Relaxed surfaces of CdHgMg2S4 (P-42m)

Miller indices refer to the conventional cell with roughly a = 5.8 Å, c = 5.7 Å. A slab's termination, or an adsorbate's site, needn't be the most stable one. Unless it was free, the lattice is the bulk crystal's, which may come from another functional.

A (001) slab (3 Cd, 3 Hg, 6 Mg and 12 S atoms), relaxed in r2SCAN with the first 14 atoms held:
24
Lattice="5.7997 0 0 0 5.7997 0 0 0 31.5901" pbc="T T F"
S 4.361 1.438 11.404
S 1.438 4.361 11.404
Cd 0 0 12.927
Hg 2.9 2.9 12.927
S 1.438 1.438 14.449
S 4.361 4.361 14.449
Mg 2.9 0 15.795
Mg 0 2.9 15.795
S 4.361 1.438 17.141
S 1.438 4.361 17.141
Cd 0 0 18.663
Hg 2.9 2.9 18.663
S 1.438 1.438 20.186
S 4.361 4.361 20.186
Cd 0 0 8.367
S 1.629 1.629 8.677
S 4.171 4.171 8.677
Mg 2.9 0 10.05
Mg 0 2.9 10.05
Mg 2.9 0 21.546
Mg 0 2.9 21.546
S 4.532 1.268 22.934
S 1.268 4.532 22.934
Hg 2.9 2.9 23.191

A (100) slab (6 Cd, 6 Hg, 12 Mg and 24 S atoms), relaxed in r2SCAN:
48
Lattice="5.7997 0 0 0 11.4734 0 0 0 31.7791" pbc="T T F"
Hg 2.955 11.418 8.334
S 4.4 1.742 8.551
S 1.458 4.693 8.603
S 4.43 7.341 8.74
S 1.396 9.736 8.74
Mg 1.16 7.116 8.828
Cd 5.113 5.16 9.745
Mg 2.658 3.065 9.946
Cd 5.749 0.089 10.035
Mg 3.219 8.67 10.348
S 1.438 7.371 11.413
S 1.389 1.594 11.453
S 4.122 4.056 11.662
S 4.445 10.194 11.691
Hg 2.796 5.871 12.911
Mg 5.778 2.885 13.008
Mg 0.09 8.694 12.978
Hg 2.845 0.24 13.054
S 1.424 4.267 14.419
S 4.371 7.329 14.371
S 1.478 10.063 14.459
S 4.371 1.605 14.557
Cd 5.77 5.781 15.826
Mg 2.954 8.695 15.849
Mg 2.845 2.958 15.93
Cd 0.03 0.045 15.953
S 1.429 7.341 17.222
S 4.322 4.326 17.32
S 1.428 1.593 17.409
S 4.376 10.003 17.36
Hg 2.955 5.977 18.725
Mg 5.709 2.957 18.801
Mg 0.022 8.621 18.771
Hg 3.003 0.134 18.868
S 1.355 4.457 20.088
S 1.678 9.793 20.118
S 4.411 7.33 20.326
S 4.362 1.634 20.367
Mg 2.581 2.933 21.431
Cd 0.05 5.826 21.744
Mg 3.141 8.802 21.834
Cd 0.686 10.896 22.034
Mg 4.64 1.379 22.951
S 1.369 1.604 23.039
S 4.404 4 23.039
S 1.4 7.479 23.228
S 4.342 10.43 23.176
Hg 2.845 5.682 23.445

A (001) slab (3 Cd, 3 Hg, 6 Mg and 12 S atoms), relaxed in r2SCAN with the first 12 atoms held:
24
Lattice="5.7997 0 0 0 5.7997 0 0 0 30.0677" pbc="T T F"
S 4.361 1.438 11.404
S 1.438 4.361 11.404
Cd 0 0 12.927
Hg 2.9 2.9 12.927
S 1.438 1.438 14.449
S 4.361 4.361 14.449
Mg 2.9 0 15.795
Mg 0 2.9 15.795
S 4.361 1.438 17.141
S 1.438 4.361 17.141
Cd 0 0 18.663
Hg 2.9 2.9 18.663
Hg 2.9 2.9 5.452
Cd 0 0 8.305
S 1.625 1.625 8.676
S 4.175 4.175 8.676
Mg 2.9 0 10.051
Mg 0 2.9 10.051
S 1.497 1.497 20.193
S 4.302 4.302 20.193
Mg 2.9 0 21.566
Mg 0 2.9 21.566
S 5.042 0.758 22.795
S 0.758 5.042 22.795

A (110) slab (3 Cd, 3 Hg, 6 Mg and 12 S atoms), relaxed in r2SCAN with the first 8 atoms held:
24
Lattice="5.7367 0 0 0 8.202 0 0 0 24.649" pbc="T T F"
Cd 0 0 11.291
S 4.214 2.034 11.291
Hg 0 4.101 11.291
S 4.214 6.168 11.291
S 1.522 0 13.325
Mg 2.868 2.051 13.342
Mg 2.868 6.152 13.342
S 1.522 4.101 13.358
S 4.139 2.081 7.107
S 4.139 6.121 7.107
Hg 5.306 0 7.661
Cd 5.412 4.101 7.652
Mg 2.886 2.04 9.192
S 1.569 4.101 9.249
Mg 2.886 6.162 9.192
S 1.538 0 9.263
S 4.249 2.044 15.368
S 4.249 6.158 15.368
Hg 0.115 0 15.527
Cd 0.02 4.101 15.461
Mg 2.532 2.054 17.056
Mg 2.532 6.148 17.056
S 1.475 0 17.649
S 1.437 4.101 17.552

A (101) slab (3 Cd, 3 Hg, 6 Mg and 12 S atoms), relaxed in r2SCAN with the first 8 atoms held:
24
Lattice="5.7997 0 0 0 8.1576 0 0 0 24.7018" pbc="T T F"
Mg 2.9 1.928 11.323
S 1.438 3.897 11.269
Hg 2.9 6.007 11.323
S 1.438 8.117 11.378
S 4.361 1.852 13.291
Cd 0 3.945 13.362
S 4.361 6.038 13.433
Mg 0 8.024 13.362
S 1.423 7.999 7.08
S 1.312 4.109 7.199
Hg 2.437 1.991 7.664
Mg 2.613 6.033 7.673
Mg 0.004 3.979 9.243
S 4.413 5.992 9.243
Cd 0.051 8.099 9.205
S 4.365 1.999 9.356
S 1.471 7.958 15.327
S 1.47 3.954 15.44
Mg 2.892 5.956 15.442
Hg 3.034 1.868 15.54
Mg 5.477 3.917 17.038
Cd 5.436 7.949 17.021
S 4.217 5.876 17.473
S 4.363 1.911 17.678

A (101) slab (6 Cd, 6 Hg, 12 Mg and 24 S atoms), relaxed in r2SCAN:
48
Lattice="8.1576 0 0 0 11.5994 0 0 0 26.7247" pbc="T T F"
S 7.878 10.131 7.037
S 4.252 10.227 7.205
Hg 1.989 9.645 7.338
Mg 6.067 8.867 7.89
Cd 8.046 0.201 9.035
S 5.971 1.594 9
Mg 4.032 0.149 9.156
S 2.017 1.461 9.21
S 6.028 6.941 9.272
S 2.039 7.244 9.254
Mg 3.934 5.911 9.815
Cd 0.074 5.929 9.902
S 3.977 10.122 11.131
Mg 1.93 2.708 11.24
Mg 1.95 8.725 11.243
S 8.097 10.144 11.174
Hg 6.018 2.459 11.254
S 3.913 4.157 11.396
Hg 6.061 8.689 11.532
S 8.104 4.144 11.561
S 1.833 7.169 13.185
Mg 8.006 11.459 13.24
S 1.87 1.274 13.274
Cd 3.999 11.45 13.285
Cd 3.891 5.65 13.44
S 6.057 1.369 13.54
Mg 8.041 5.659 13.485
S 6.02 7.073 13.45
Hg 1.829 2.889 15.193
S 7.944 9.944 15.163
S 3.977 9.957 15.329
Mg 5.94 2.925 15.482
Hg 1.872 8.258 15.471
Mg 5.96 8.508 15.485
S 3.914 4.322 15.594
S 7.951 4.344 15.551
Cd 7.816 0.129 16.823
Mg 3.956 0.111 16.91
S 1.863 1.141 17.452
S 5.852 1.445 17.47
S 5.873 7.261 17.515
Mg 3.858 5.949 17.569
Cd 8.002 6.001 17.689
S 1.92 7.393 17.725
Mg 1.823 3.067 18.834
Hg 5.902 3.845 19.387
S 3.638 4.427 19.52
S 0.013 4.331 19.688

A (110) slab (6 Cd, 6 Hg, 12 Mg and 24 S atoms), relaxed in r2SCAN:
48
Lattice="8.202 0 0 0 11.4734 0 0 0 26.716" pbc="T T F"
S 0 9.955 6.987
S 4.101 9.918 7.099
Mg 2.025 9.025 7.705
Mg 6.177 9.025 7.705
Hg 0 0.35 8.721
Cd 4.101 0.157 8.966
S 2.092 1.619 9.116
S 6.11 1.619 9.116
S 2.044 7.144 9.289
S 6.158 7.144 9.289
Cd 4.101 5.87 9.841
Hg 0 5.845 9.93
S 0 9.876 11.115
S 4.101 9.863 11.103
Mg 2.061 2.649 11.251
Mg 6.141 2.649 11.251
S 4.101 4.047 11.441
Mg 2.026 8.592 11.379
Mg 6.176 8.592 11.379
S 0 4.02 11.51
Cd 0 11.335 13.125
Hg 4.101 11.335 13.125
S 2.037 7.12 13.344
S 6.165 7.12 13.344
S 2.037 1.384 13.372
S 6.165 1.384 13.372
Cd 0 5.599 13.591
Hg 4.101 5.598 13.591
S 0 9.757 15.206
Mg 2.026 2.855 15.337
Mg 6.176 2.855 15.337
S 4.101 9.784 15.275
Mg 2.061 8.386 15.465
Mg 6.141 8.386 15.465
S 0 4.139 15.601
S 4.101 4.127 15.613
Hg 0 0.109 16.786
Cd 4.101 0.133 16.875
S 2.044 1.408 17.427
S 6.158 1.408 17.427
S 2.092 7.355 17.6
S 6.11 7.355 17.6
Cd 4.101 5.894 17.75
Hg 0 6.087 17.995
Mg 2.025 3.289 19.011
Mg 6.177 3.289 19.011
S 4.101 4.181 19.617
S 0 4.219 19.729
